Relaxed point defects in IrGa3 (P42/mnm)

Each is one defect in a periodic cell, named by the atoms that it adds and removes. Nearby atoms may have rearranged, and its site needn't be the most stable one. Unless it was free, the lattice is the bulk crystal's, which may come from another functional.

Os in place of one Ir atom (Ga48Ir15Os, charge +1), relaxed in r2SCAN:
64
Lattice="6.5192 6.5192 -6.6101 6.5192 -6.5192 -6.6101 -6.5192 6.5192 -6.6101" pbc="T T T"
Ga 7.543 5.475 -18.262
Ga 5.695 7.26 -17.847
Ir 8.768 4.242 -16.535
Ga 4.404 4.41 -15.062
Ga 2.093 8.912 -15.028
Ga 8.971 2.254 -14.892
Ga 2.644 2.678 -14.26
Ga 6.656 3.342 -13.409
Ir 7.57 1.071 -13.258
Ga 3.277 6.566 -13.276
Ga 3.241 -0.002 -13.176
Os 0.955 0.998 -13.248
Ir 5.554 5.544 -13.192
Ir 1.045 7.596 -13.24
Ga -0.097 3.214 -13.057
Ga 9.642 -0.17 -13.041
Ga 3.882 3.859 -12.151
Ga 5.617 1.086 -11.671
Ga 0.992 5.709 -11.529
Ga 8.601 2.292 -11.358
Ga -1.056 7.262 -11.365
Ga 2.293 8.657 -11.387
Ga 2.091 2.1 -11.35
Ga 7.184 -0.917 -11.193
Ga 6.081 4.088 -10.326
Ga 3.969 6.134 -10.222
Ga 9.566 0.121 -9.958
Ir 4.264 2.225 -10.032
Ga -0.1 3.48 -9.991
Ir 2.229 4.277 -10.011
Ga 3.494 -0.112 -9.877
Ir -2.26 2.293 -9.912
Ir 4.395 8.628 -9.929
Ir 8.776 -2.203 -9.793
Ir -2.229 8.776 -9.825
Ga 0.079 9.615 -9.822
Ga 0.81 -0.638 -8.701
Ga 5.836 0.94 -8.61
Ga 4.443 -2.281 -8.481
Ga 4.333 4.277 -8.458
Ga 1.049 5.796 -8.474
Ga 2.36 2.362 -8.416
Ga -2.295 4.402 -8.44
Ga -0.994 7.335 -8.309
Ga 7.406 -1.054 -8.173
Ga -0.996 1.072 -8.208
Ga 7.358 5.428 -8.082
Ga 5.258 7.46 -7.931
Ga 3.371 0.153 -6.793
Ir 1.123 1.155 -6.728
Ga 0.238 3.433 -6.715
Ir 5.463 -1.055 -6.568
Ir -1.054 5.464 -6.579
Ga 6.284 3.114 -6.486
Ir 5.385 5.378 -6.476
Ga 1.259 -0.936 -5.281
Ga -0.8 1.117 -5.098
Ga 4.063 -2.236 -4.935
Ga -2.095 4.139 -4.794
Ga 4.159 4.173 -4.795
Ga 2.169 2.266 -4.741
Ir 2.117 -2.102 -3.28
Ga 2.54 0.4 -2.977
Ga 0.461 2.401 -2.816

Os in place of one Ir atom (Ga48Ir15Os, charge -3), relaxed in r2SCAN:
64
Lattice="6.5192 6.5192 -6.6101 6.5192 -6.5192 -6.6101 -6.5192 6.5192 -6.6101" pbc="T T T"
Ga 6.432 3.433 -16.669
Ir 4.25 8.731 -16.527
Ga 4.415 4.359 -15.196
Ga 2.344 2.278 -14.955
Ga 7.696 5.245 -14.475
Ga 9.161 2.652 -14.284
Ga 2.792 9.043 -14.323
Ga 9.89 0.222 -13.389
Ga 6.348 3.133 -13.357
Ga 3.218 6.449 -13.323
Ga 3.288 0.033 -13.173
Ir 7.5 1.004 -13.2
Os 1.058 1.117 -13.237
Ga 0.053 3.307 -13.242
Ir 5.448 5.396 -13.197
Ir 0.998 7.547 -13.206
Ga 0.255 9.873 -13.211
Ga -1.176 1.256 -11.964
Ga -1.2 7.699 -11.981
Ga 5.148 7.681 -11.992
Ga 5.31 1.103 -11.837
Ga 2.182 2.244 -11.377
Ga 4.291 4.296 -11.361
Ga 8.507 2.088 -11.19
Ga 7.134 -0.643 -11.088
Ga 0.564 5.813 -11.058
Ga 1.974 8.54 -11.111
Ga 0.621 -0.573 -11.036
Ga 7.021 5.874 -10.988
Ir 8.752 -2.249 -9.958
Ga 9.876 -0.054 -10.019
Ir -2.267 8.719 -10.003
Ir 2.263 -2.244 -9.905
Ga 3.214 -0.016 -9.902
Ir 4.254 2.187 -9.866
Ga -0.02 3.262 -9.91
Ir 4.236 8.709 -9.889
Ga 6.498 3.336 -9.815
Ir 2.242 4.272 -9.845
Ga 3.225 6.506 -9.77
Ga -0.568 0.592 -8.857
Ga -0.548 7.207 -8.808
Ga 5.929 0.761 -8.689
Ga 4.477 -2.148 -8.596
Ga -2.054 4.465 -8.63
Ga 4.312 4.196 -8.236
Ga 7.648 -1.065 -8.092
Ga 2.511 2.412 -7.892
Ga 1.235 5.304 -7.802
Ga -0.227 3.144 -6.667
Ir 5.521 -1.04 -6.629
Ir 0.928 0.952 -6.626
Ir -1.001 5.465 -6.596
Ir 5.586 5.514 -6.591
Ga 3.204 -0.11 -6.539
Ga 3.829 -2.626 -5.485
Ga -2.763 3.929 -5.492
Ga 3.925 4.09 -5.367
Ga 2.149 2.247 -4.926
Ga -0.085 3.33 -3.562
Ga 3.335 -0.054 -3.478
Ir 2.266 -2.235 -3.319
Ga -0.539 0.703 -2.17
Ga 1.283 -1.079 -1.344

Os in place of one Ir atom (Ga48Ir15Os, charge -1), loosely relaxed in r2SCAN:
64
Lattice="6.5192 6.5192 -6.6101 6.5192 -6.5192 -6.6101 -6.5192 6.5192 -6.6101" pbc="T T T"
Ga 6.075 4.206 -16.993
Ga 3.86 6.185 -16.873
Ir 4.345 8.621 -16.576
Ir 8.659 4.364 -16.444
Ga 4.353 4.284 -15.078
Ga 2.45 2.304 -15.005
Ga 2.494 8.779 -14.898
Ga 7.309 5.381 -14.711
Ga 5.327 7.439 -14.607
Ga 8.99 2.703 -14.373
Ga 0.431 9.981 -13.504
Os 1.108 1.11 -13.373
Ir 7.478 1.001 -13.265
Ga 0.264 3.402 -13.307
Ir 1.088 7.621 -13.269
Ga 6.168 3.042 -13.169
Ir 5.378 5.369 -13.063
Ga 3.265 6.645 -12.84
Ga 1.346 -1.016 -11.951
Ga -1.024 7.726 -11.943
Ga -0.744 1.094 -11.679
Ga 7.574 5.379 -11.711
Ga 5.347 0.842 -11.577
Ga 7.37 -0.803 -11.404
Ga 8.732 2.122 -11.438
Ga 2.133 2.212 -11.36
Ga 4.089 4.203 -11.39
Ga 0.652 5.705 -11.195
Ga 5.738 7.105 -11.016
Ga 1.8 8.657 -11.046
Ir -2.213 8.758 -10.085
Ga 6.443 -3.139 -9.958
Ir 8.758 -2.253 -9.999
Ga -2.891 6.392 -9.882
Ir 4.232 8.773 -9.866
Ir 4.262 2.237 -9.839
Ga 6.578 3.152 -9.815
Ir 2.212 4.327 -9.764
Ga 0.24 2.767 -9.66
Ga 2.957 6.666 -9.696
Ga 2.684 0.276 -9.636
Ga -0.157 7.743 -9.07
Ga -2.002 4.272 -8.563
Ga 4.322 -2.084 -8.492
Ga 5.718 0.754 -8.519
Ga 4.392 4.309 -8.373
Ga 7.731 -0.86 -8.249
Ga 0.77 5.411 -8.103
Ga 2.556 2.605 -7.73
Ga -3.178 6.551 -6.885
Ir 5.532 -1.027 -6.613
Ga 3.278 -0.005 -6.632
Ir 0.971 0.944 -6.596
Ir 5.538 5.514 -6.565
Ga 3.192 6.444 -6.62
Ir -1.11 5.322 -6.473
Ga -0.24 3.066 -6.337
Ga 3.869 3.819 -5.572
Ga 4.102 -2.631 -5.318
Ga -2.585 4.125 -4.974
Ga 2.092 2.083 -4.717
Ir 2.29 -2.282 -3.341
Ga 0.807 -0.59 -2.138
Ga -1.114 1.156 -1.397

One interstitial H atom (Ga48HIr16, charge +1), relaxed in r2SCAN:
65
Lattice="6.5192 6.5192 -6.6101 6.5192 -6.5192 -6.6101 -6.5192 6.5192 -6.6101" pbc="T T T"
Ga 7.307 5.697 -17.892
Ir 4.24 8.743 -16.608
Ir 8.766 4.233 -16.466
Ga 3.264 6.507 -16.475
Ga 2.179 2.139 -15.225
Ga 4.247 4.172 -15.002
Ga 5.603 7.36 -15.044
Ga 7.381 5.459 -14.867
Ga 2.514 9.007 -14.676
Ga 9.096 2.662 -14.33
Ga 0.21 3.378 -13.351
Ga 3.195 6.396 -13.372
Ir 1.061 1.107 -13.321
Ir 1.044 7.562 -13.319
Ir 7.491 1.001 -13.183
Ga 6.309 3.113 -13.15
Ir 5.41 5.368 -13.185
Ga 0.164 9.865 -13.239
Ga 3.237 0.025 -13.072
Ga 7.56 -1.121 -11.766
Ga 7.562 5.405 -11.774
Ga 1.021 5.529 -11.71
Ga -0.903 1.026 -11.623
Ga -0.892 7.359 -11.587
Ga 2.205 2.268 -11.459
Ga 5.63 7.243 -11.376
Ga 8.557 2.116 -11.287
Ga 4.289 4.333 -11.261
Ga 2.145 8.595 -11.334
Ga 5.764 0.619 -11.1
Ga 3.203 -0.029 -10.077
Ir 8.784 -2.253 -9.974
Ga -0.198 3.549 -10.043
Ir 8.718 4.262 -9.961
H 6.491 6.48 -9.955
Ir -2.206 8.68 -9.986
Ir 4.226 2.222 -9.886
Ir 2.161 4.294 -9.864
Ir 4.281 8.729 -9.921
Ga 3.129 6.563 -9.779
Ga 0.151 9.442 -9.825
Ga 6.463 3.273 -9.696
Ga 7.219 -0.659 -8.761
Ga 4.482 -2.114 -8.658
Ga 2.025 2.131 -8.525
Ga -2.213 4.372 -8.519
Ga 0.893 5.569 -8.212
Ga -1.07 7.459 -8.144
Ga 5.415 7.619 -8.064
Ga 5.393 1.118 -8.039
Ga 3.879 3.873 -7.731
Ga 3.256 6.538 -6.759
Ir 5.498 -1.053 -6.697
Ga 3.219 -0.08 -6.555
Ir 0.955 0.977 -6.636
Ir -1.096 5.43 -6.577
Ir 5.524 5.489 -6.617
Ga -0.175 3.14 -6.545
Ga 3.941 -2.731 -5.56
Ga 2.61 2.569 -5.529
Ga -2.609 3.96 -5.244
Ga 4.422 4.283 -4.787
Ga 0.032 3.174 -3.558
Ga 3.333 -0.092 -3.472
Ga 0.831 -0.791 -1.87

One interstitial H atom (Ga48HIr16, charge -1), loosely relaxed in r2SCAN:
65
Lattice="6.5192 6.5192 -6.6101 6.5192 -6.5192 -6.6101 -6.5192 6.5192 -6.6101" pbc="T T T"
Ga 6.889 5.79 -17.458
Ir 4.232 8.73 -16.631
Ir 8.723 4.242 -16.418
Ga 5.803 7.161 -15.378
Ga 4.418 4.389 -15.317
Ga 2.358 2.32 -15.037
Ga 2.388 8.813 -14.942
Ga 7.501 5.27 -14.56
Ga 9.047 2.521 -14.443
Ir 7.466 0.972 -13.294
Ir 1.102 1.183 -13.34
Ga 6.13 3.001 -13.321
Ir 1.069 7.636 -13.297
Ga 3.255 0.037 -13.181
Ga 9.752 -0.031 -13.158
Ir 5.362 5.305 -13.192
Ga 3.03 6.112 -13.19
Ga 0.764 3.707 -13.036
Ga 0.733 10.157 -12.957
Ga -1.041 1.325 -11.993
Ga 5.428 0.887 -11.606
Ga 5.39 7.349 -11.626
Ga 8.564 2.208 -11.466
Ga 4.092 4.132 -11.476
Ga 7.252 5.575 -11.478
Ga 7.22 -0.874 -11.428
Ga 2.023 2.037 -11.194
Ga 2.114 8.515 -11.244
Ga 0.526 5.942 -10.999
H 6.431 6.542 -10.277
Ir 8.734 -2.237 -10.085
Ga 9.938 -0.087 -10.125
Ir -2.283 8.714 -10.052
Ga -0.084 3.35 -10.045
Ir 8.723 4.272 -10.045
Ga 6.462 -3.225 -9.939
Ir 4.232 2.174 -9.862
Ir 4.242 8.715 -9.899
Ga 0.028 9.569 -9.939
Ga 3.097 -0.018 -9.838
Ir 2.208 4.269 -9.813
Ga 6.469 3.302 -9.741
Ga 3.133 6.519 -9.733
Ga -0.691 7.069 -8.842
Ga -2.154 4.402 -8.648
Ga 5.748 0.853 -8.439
Ga 4.393 -2.272 -8.343
Ga 7.605 -1.001 -8.221
Ga 4.357 4.178 -8.222
Ga 2.448 2.453 -7.954
Ga 1.052 5.291 -7.91
Ir 0.905 0.959 -6.683
Ga -0.271 3.076 -6.688
Ir 5.508 -0.967 -6.586
Ga 3.204 -0.032 -6.645
Ir -1.149 5.329 -6.585
Ir 5.554 5.565 -6.569
Ga 3.989 -2.654 -5.506
Ga 5.356 1.367 -5.526
Ga 4.048 3.918 -5.436
Ga -2.586 4.142 -5.007
Ga 2.097 2.226 -4.944
Ga 3.432 -0.118 -3.562
Ga -0.841 0.967 -1.686
Ga 1.256 -1.054 -1.414

One interstitial H atom (Ga24HIr8), relaxed in r2SCAN with the lattice free:
33
Lattice="6.4924 -6.4924 0 6.4992 0.0068 -6.7058 13.0119 13.0118 -13.4115" pbc="T T T"
Ga 21.875 8.897 -18.515
Ga 22.802 6.492 -16.884
Ga 19.47 9.824 -16.884
Ga 15.224 8.739 -15.255
Ga 20.519 5.499 -15.008
Ga 18.477 7.541 -15.008
Ir 18.461 5.483 -13.511
Ir 14.043 7.558 -13.445
Ga 16.311 6.637 -13.315
Ga 13.122 9.825 -13.315
Ga 15.387 2.409 -11.941
Ga 17.102 4.125 -11.941
Ga 13.902 5.61 -11.696
Ga 12.095 7.417 -11.696
H 12.998 6.513 -10.446
Ga 16.187 0.049 -10.178
Ga 13.026 3.209 -10.178
Ir 15.215 4.297 -10.06
Ir 10.782 8.729 -10.06
Ir 15.182 -2.176 -10.01
Ir 10.801 2.205 -10.01
Ga 8.752 2.267 -8.502
Ga 10.739 4.254 -8.502
Ga 14.014 -1.008 -8.228
Ga 11.969 1.037 -8.228
Ir 7.53 1.044 -6.805
Ir 11.947 -1.03 -6.739
Ga 12.868 -3.298 -6.61
Ga 9.68 -0.109 -6.61
Ga 10.615 -2.363 -5.103
Ga 7.354 -0.854 -4.939
Ga 5.631 0.869 -4.939
Ga 4.267 -2.219 -1.843

One interstitial O atom (Ga48Ir16O), relaxed in r2SCAN with the lattice free:
65
Lattice="6.5422 6.5402 6.4338 -6.5144 6.5355 -6.4567 -6.5354 6.5125 6.4546" pbc="T T T"
Ir -4.278 4.3 -3.206
Ir -8.762 8.772 -3.208
Ga -6.531 9.841 -3.151
Ga -7.158 7.183 -2.065
Ga -8.696 10.943 -1.859
Ga -2.13 4.379 -1.84
Ga -4.306 8.748 -1.749
Ga -5.362 5.428 -1.334
Ga -2.557 10.521 -1.228
Ir -1.007 5.501 0.022
Ir -5.482 7.57 0.011
Ga -6.532 9.809 -0.032
Ir -1.016 12.041 0.009
Ir -7.564 12.051 0.002
Ga 0.034 9.803 0.052
Ga -3.239 6.542 0.241
Ga -9.825 13.018 0.18
Ga -2.619 3.945 1.202
Ga -3.941 9.091 1.247
Ga -9.153 10.466 1.183
Ga 1.132 5.419 1.373
Ga -7.62 7.668 1.381
Ga -5.407 11.96 1.352
Ga -1.136 14.184 1.354
Ga -2.191 10.864 1.769
Ga -5.87 5.89 2.079
Ga -0.66 7.141 2.107
Ga 0.66 12.428 2.085
Ga -7.194 13.713 2.059
Ga -3.305 6.564 3.019
Ga -9.722 13.02 3.043
Ir 2.247 4.295 3.222
Ir -8.75 8.756 3.25
Ga -6.495 9.784 3.203
Ga 0.034 9.77 3.172
Ir -4.276 10.832 3.218
Ir -2.23 8.78 3.254
Ir -8.757 15.291 3.258
Ga -6.538 16.339 3.272
Ga -3.311 13.104 3.432
Ga 3.322 6.512 3.458
Ga 0.676 5.935 4.369
Ga -5.839 12.411 4.415
Ga -4.229 8.849 4.87
Ga -2.353 10.714 4.951
Ga -1.117 7.657 5.104
Ga -7.627 14.165 5.124
Ga 2.636 9.13 5.274
Ga -3.88 15.657 5.292
Ga 3.255 6.533 6.237
Ga -3.209 13.105 6.295
Ga -6.583 9.751 6.381
Ir -5.55 7.518 6.469
Ir 1.023 7.575 6.455
O -3.256 9.79 6.465
Ga 0.065 9.838 6.55
Ir -0.969 12.071 6.463
Ir -5.47 14.074 6.473
Ga -4.165 8.875 7.98
Ga -2.289 10.739 8.062
Ga 2.147 8.697 8.317
Ga -4.337 15.181 8.333
Ir 2.231 10.832 9.682
Ga -0.649 13.699 10.853
Ga 1.101 11.921 11.549

One interstitial F atom (FGa48Ir16), relaxed in r2SCAN with the lattice free:
65
Lattice="-6.5241 -6.537 -6.467 -6.5379 -6.523 6.4667 -6.5301 6.529 -6.453" pbc="T T T"
Ga -12.092 -0.93 -11.302
Ir -10.771 -2.217 -9.679
F -13.011 0.038 -9.685
Ga -9.747 0.009 -9.584
Ga -8.624 4.411 -8.383
Ga -10.886 -4.369 -8.337
Ga -15.161 -2.112 -8.326
Ga -11.95 -1.042 -7.87
Ga -9.098 -2.607 -7.612
Ir -11.989 -5.484 -6.467
Ir -7.534 -0.997 -6.457
Ir -7.526 5.529 -6.49
Ir -18.535 -5.484 -6.448
Ga -9.751 0.07 -6.366
Ga -6.588 3.236 -6.259
Ga -13.03 -3.243 -6.159
Ga -10.424 -3.875 -5.312
Ga -15.638 -2.634 -5.321
Ga -9.101 3.93 -5.293
Ga -11.899 -7.61 -5.09
Ga -7.573 -5.437 -5.055
Ga -5.413 -1.135 -5.11
Ga -8.637 -2.112 -4.588
Ga -13.689 -5.839 -4.411
Ga -12.354 -0.685 -4.424
Ga -7.116 0.712 -4.385
Ga -13.025 -3.268 -3.452
Ga -6.483 3.288 -3.406
Ga -9.773 -6.491 -3.34
Ir -10.775 -8.731 -3.228
Ir -15.286 -4.273 -3.229
Ir -8.752 -4.264 -3.246
Ir -10.782 -2.218 -3.222
Ir -4.269 -2.223 -3.244
Ga -9.724 0.02 -3.18
Ir -8.729 2.278 -3.212
Ga -13.036 -9.735 -3.004
Ga -6.516 -3.23 -3.05
Ga -5.882 -0.655 -2.072
Ga -12.37 -7.165 -2.046
Ga -10.913 -4.366 -1.882
Ga -7.429 -5.55 -1.623
Ga -11.972 -1.041 -1.468
Ga -14.161 -5.394 -1.367
Ga -7.586 1.191 -1.346
Ga -3.897 -3.875 -1.163
Ga -10.421 -10.369 -1.136
Ga -9.125 -2.591 -1.131
Ga -13.029 -9.761 -0.298
Ga -6.41 -3.181 -0.198
Ga -3.247 -0.014 -0.092
Ga -9.741 0.086 -0.078
Ir -7.524 -7.52 -0.011
Ir -12.007 -5.476 0.002
Ir -5.473 -5.473 0.037
Ir -7.529 -0.991 0.008
Ga -9.795 -6.553 0.089
Ga -10.411 -3.876 1.141
Ga -7.564 -5.427 1.479
Ga -10.899 -10.891 1.868
Ga -4.376 -4.355 1.929
Ga -8.623 -2.102 1.891
Ga -9.811 -6.488 3.19
Ir -8.755 -4.25 3.233
Ga -7.182 -5.783 4.434

One interstitial Cu atom (CuGa48Ir16), relaxed in r2SCAN with the lattice free:
65
Lattice="-6.3826 -6.5015 -6.6084 -6.5751 -6.4036 6.7013 -6.3582 6.3792 -6.5129" pbc="T T T"
Ga -12.944 -3.202 -9.815
Ir -10.679 -2.373 -9.495
Ga -12.327 -0.578 -8.683
Ga -10.342 -4.631 -8.413
Ga -8.388 -2.469 -8.438
Cu -8.294 3.947 -8.376
Ga -10.219 2.042 -8.235
Ga -15.199 -2.576 -7.856
Ga -11.989 -2.924 -7.045
Ga -9.979 -0.804 -7.02
Ir -11.667 -5.512 -6.59
Ir -7.48 -1.199 -6.541
Ga -6.851 2.977 -6.507
Ir -18.289 -5.642 -6.36
Ga -7.049 -3.651 -6.078
Ga -9.083 -5.448 -5.998
Ga -11.736 -7.589 -5.126
Ga -11.739 -1.196 -5.135
Ga -5.386 -1.185 -5.059
Ga -13.666 -5.622 -5.006
Ga -14.99 -2.486 -4.916
Ga -10.532 2.108 -4.872
Ga -8.889 -2.042 -4.738
Ga -10.938 -4.217 -4.606
Ga -7.297 0.586 -4.544
Ga -6.848 -6.081 -4.377
Ir -8.573 -4.293 -3.627
Ga -16.172 -6.664 -3.429
Ir -15.008 -4.52 -3.32
Ga -6.262 -3.536 -3.294
Ir -4.145 -2.329 -3.299
Ir -8.715 2.162 -3.192
Ir -10.788 -8.6 -3.084
Ga -9.681 -6.411 -2.98
Ga -12.952 -3.27 -3.038
Ir -10.771 -2.208 -3.023
Ga -9.92 0.061 -2.941
Ga -5.801 -0.631 -2.282
Ga -8.547 -2.407 -1.811
Ga -10.819 -10.549 -1.444
Ga -12.07 -7.469 -1.374
Ga -12.257 -1.062 -1.42
Ga -14.107 -5.574 -1.295
Ga -7.777 -5.072 -1.266
Ga -7.453 1.177 -1.324
Ga -10.64 -3.622 -0.778
Ga -3.645 -1.309 -0.531
Ga -5.85 -2.952 -0.315
Ir -5.426 -5.379 -0.138
Ir -7.43 -1.037 -0.084
Ir -7.505 -7.405 -0.048
Ga -9.744 -6.342 0.062
Ga -9.696 -0.206 0.132
Ir -12.02 -5.466 0.243
Ir -1.104 -1.039 0.198
Ga -8.794 -2.825 1.051
Ga -11.623 -1.535 1.412
Ga -10.617 -10.537 1.553
Ga -7.254 -5.492 1.57
Ga -2.437 -2.099 1.924
Ga -10.88 -4.248 2.055
Ir -8.64 -4.334 3.211
Ga -6.491 -3.229 3.226
Ga -9.254 -6.746 3.331
Ga -7.637 -5.314 5.319

One interstitial Al atom (AlGa48Ir16), relaxed in r2SCAN with the lattice free:
65
Lattice="-6.3761 -6.5999 -6.7165 -6.4631 -6.3439 6.5509 -6.3761 6.3443 -6.4646" pbc="T T T"
Ga -11.741 -1.246 -11.466
Ir -10.603 -2.343 -9.547
Ga -12.418 -0.632 -8.811
Ga -14.635 -2.659 -8.474
Ga -16.859 -4.657 -8.426
Ga -8.364 -2.674 -8.405
Ga -10.589 2 -8.374
Ga -7.861 1.24 -7.661
Ga -11.707 -2.901 -7.157
Ga -9.988 -0.917 -7.078
Ir -7.485 -1.166 -6.724
Ir -11.848 0.807 -6.651
Ir -13.858 -1.36 -6.568
Ir -11.795 -5.47 -6.468
Ga -9.487 -6.32 -6.373
Ga -6.358 3.122 -6.218
Ga -15.719 -5.984 -6.122
Al -13.937 -3.843 -5.878
Ga -9.918 2.066 -5.673
Ga -5.391 -1.443 -5.305
Ga -11.468 -7.879 -5.248
Ga -11.725 -1.215 -5.103
Ga -7.43 0.613 -4.984
Ga -8.612 -2.361 -4.916
Ga -10.704 -4.1 -4.788
Ga -7.055 -5.641 -4.65
Ga -13.276 -6.007 -4.354
Ga -4.163 0.394 -3.897
Ir -15.025 -4.265 -3.523
Ga -6.057 2.554 -3.494
Ga -9.637 -0.099 -3.36
Ir -8.552 2.044 -3.351
Ga -9.482 -6.536 -3.26
Ir -8.666 -4.259 -3.309
Ga -15.89 -6.541 -3.24
Ir -4.351 -2.152 -3.137
Ga -12.965 -3.12 -2.964
Ga -6.576 -3.102 -2.997
Ir -10.725 -2.196 -3.046
Ir -10.65 -8.67 -2.917
Ga -12.368 -6.913 -2.173
Ga -4.158 1.817 -1.853
Ga -10.716 -4.37 -1.765
Ga -5.505 -0.772 -1.487
Ga -2.562 -2.228 -1.36
Ga -11.786 -0.91 -1.296
Ga -8.902 -2.34 -1.243
Ga -7.571 1.09 -1.23
Ga -7.898 -5.273 -1.088
Ga -12.198 -9.412 -0.68
Ga -10.054 -7.484 -0.581
Ir -11.79 -11.863 -0.059
Ir -11.845 -5.487 0.064
Ga -6.33 -3.279 0.15
Ir -1.023 -0.987 0.12
Ir -7.373 -1.042 0.225
Ga -9.658 -4.372 0.726
Ga -10.832 -10.362 1.632
Ga -7.367 -5.694 1.596
Ga -8.978 -2.161 1.761
Ga -2.497 -2.169 1.761
Ga -8.795 -8.186 1.949
Ga -6.335 -3.244 3.061
Ir -8.574 -4.262 3.218
Ga -7.477 -5.343 5.111
